Relaxed surfaces of Hf15N30Sc13Nd2 (C2/m)

Miller indices refer to the conventional cell with roughly a = 5.6 Å, b = 9.7 Å, c = 26.4 Å, beta = 94.0°. A slab's termination, or an adsorbate's site, needn't be the most stable one. Unless it was free, the lattice is the bulk crystal's, which may come from another functional.

A (001) slab (15 Hf, 30 N, 2 Nd and 13 Sc atoms), relaxed in r2SCAN with the first 36 atoms held:
60
Lattice="5.5741 0 0 2.7877 4.8269 0 0 0 40.4418" pbc="T T F"
Sc 0.934 1.608 13.058
Sc 3.718 3.215 13.058
Sc 6.502 4.822 13.058
N 4.647 1.605 14.376
N 1.86 3.215 14.382
N 4.648 4.824 14.382
Hf 2.785 1.605 15.658
Hf 5.579 3.218 15.658
Hf 2.793 4.818 15.659
N 1.027 1.605 16.902
N 3.671 3.297 16.903
N 6.458 4.74 16.902
Nd 4.648 1.605 18.355
Sc 1.862 3.215 18.355
Sc 4.647 4.822 18.355
N 2.695 1.605 19.809
N 5.624 3.296 19.809
N 2.838 4.74 19.808
Hf 0.937 1.605 21.053
Hf 3.716 3.218 21.052
Hf 6.504 4.818 21.053
N 4.648 1.605 22.334
N 1.86 3.214 22.328
N 4.648 4.823 22.328
Sc 2.788 1.605 23.655
Sc 5.578 3.215 23.655
Sc 2.791 4.821 23.655
N 0.932 1.604 24.977
N 3.72 3.211 24.976
N 6.507 4.822 24.977
Hf 4.648 1.604 26.245
Hf 1.862 3.213 26.245
Hf 4.648 4.821 26.245
N 2.791 1.603 27.514
N 5.578 3.212 27.514
N 2.79 4.823 27.514
Nd 2.789 4.825 7.408
Sc 2.787 1.608 7.989
Sc 5.576 3.217 7.989
N 0.949 1.639 9.223
N 3.736 3.185 9.223
N 6.468 4.825 9.223
Hf 4.657 1.588 10.442
Hf 1.871 3.235 10.441
Hf 4.625 4.825 10.441
N 2.789 1.607 11.75
N 5.576 3.216 11.75
N 2.789 4.825 11.747
Sc 0.932 1.604 29.031
Sc 3.72 3.213 29.031
Sc 6.506 4.822 29.031
N 4.648 1.604 30.067
N 1.861 3.213 30.067
N 4.649 4.822 30.067
Hf 2.79 1.604 31.731
Hf 5.577 3.213 31.731
Hf 2.791 4.822 31.731
N 0.932 1.604 32.484
N 3.719 3.213 32.484
N 6.507 4.822 32.484

A (001) slab (15 Hf, 30 N, 2 Nd and 13 Sc atoms), relaxed in r2SCAN with the first 36 atoms held:
60
Lattice="5.5741 0 0 2.7877 4.8269 0 0 0 40.4429" pbc="T T F"
N 4.647 1.605 12.924
N 1.86 3.215 12.929
N 4.648 4.824 12.929
Hf 2.785 1.605 14.206
Hf 5.579 3.218 14.206
Hf 2.793 4.818 14.206
N 1.027 1.605 15.45
N 3.671 3.297 15.451
N 6.458 4.74 15.45
Nd 4.648 1.605 16.903
Sc 1.862 3.215 16.903
Sc 4.647 4.822 16.903
N 2.695 1.605 18.356
N 5.624 3.296 18.356
N 2.838 4.74 18.356
Hf 0.937 1.605 19.6
Hf 3.716 3.218 19.599
Hf 6.504 4.818 19.6
N 4.648 1.605 20.881
N 1.86 3.214 20.876
N 4.648 4.823 20.876
Sc 2.788 1.605 22.202
Sc 5.578 3.215 22.202
Sc 2.791 4.821 22.203
N 0.932 1.604 23.524
N 3.72 3.211 23.524
N 6.507 4.822 23.524
Hf 4.648 1.604 24.793
Hf 1.862 3.213 24.793
Hf 4.648 4.821 24.793
N 2.791 1.603 26.061
N 5.578 3.212 26.061
N 2.79 4.823 26.062
Sc 0.935 1.603 27.383
Sc 3.719 3.214 27.383
Sc 6.506 4.819 27.383
N 0.931 1.606 7.96
N 3.719 3.214 7.962
N 6.506 4.824 7.96
Hf 4.647 1.605 8.715
Hf 1.86 3.214 8.714
Hf 4.648 4.824 8.714
N 2.789 1.606 10.377
N 5.576 3.215 10.377
N 2.789 4.824 10.377
Sc 0.93 1.605 11.414
Sc 3.719 3.214 11.413
Sc 6.506 4.824 11.414
N 4.649 1.603 28.696
N 1.862 3.212 28.693
N 4.649 4.821 28.693
Hf 5.567 0.013 30.001
Hf 2.812 1.603 30.001
Hf 5.567 3.193 30.001
N 0.97 1.603 31.219
N 3.701 3.244 31.219
N 6.489 4.789 31.219
Sc 1.862 3.212 32.456
Sc 4.649 4.821 32.456
Nd 4.649 1.603 33.036
